Relaxed surfaces of Na2LiP (P63/mmc)

Miller indices refer to the conventional cell with roughly a = 4.6 Å, c = 9.0 Å. A slab's termination, or an adsorbate's site, needn't be the most stable one. Unless it was free, the lattice is the bulk crystal's, which may come from another functional.

A (0001) slab (4 Li, 8 Na and 4 P atoms), relaxed in r2SCAN+rVV10:
16
Lattice="4.5364 0 0 -2.2682 3.9286 0 0 0 31.0675" pbc="T T F"
Na 2.268 1.31 7.43
Li 0 0 8.876
P 0 2.619 8.86
Na 2.268 1.31 10.332
Na 0 2.619 11.854
Li 0 0 13.314
P 2.268 1.31 13.316
Na 0 2.619 14.771
Na 2.268 1.31 16.297
Li 0 0 17.753
P 0 2.619 17.752
Na 2.268 1.31 19.214
Na 0 2.619 20.736
Li 0 0 22.191
P 2.268 1.31 22.208
Na 0 2.619 23.637

A (10-10) slab (6 Li, 12 Na and 6 P atoms), relaxed in r2SCAN+rVV10:
24
Lattice="4.5364 0 0 0 8.887 0 0 0 26.6059" pbc="T T F"
Li 0 2.222 7.673
Na 2.268 5.114 8.592
Na 2.268 8.216 8.592
P 2.268 2.222 8.764
P 0 6.665 9.929
Na 0 0.728 10.112
Na 0 3.716 10.112
Li 2.268 6.665 11.211
Li 2.268 2.222 11.374
Na 0 5.221 12.638
Na 0 8.11 12.638
P 0 2.222 12.698
P 2.268 6.665 13.908
Na 2.268 0.777 13.968
Na 2.268 3.666 13.968
Li 0 6.665 15.232
Li 0 2.222 15.395
Na 2.268 5.171 16.494
Na 2.268 8.159 16.494
P 2.268 2.222 16.677
P 0 6.665 17.842
Na 0 0.671 18.014
Na 0 3.773 18.014
Li 2.268 6.665 18.933
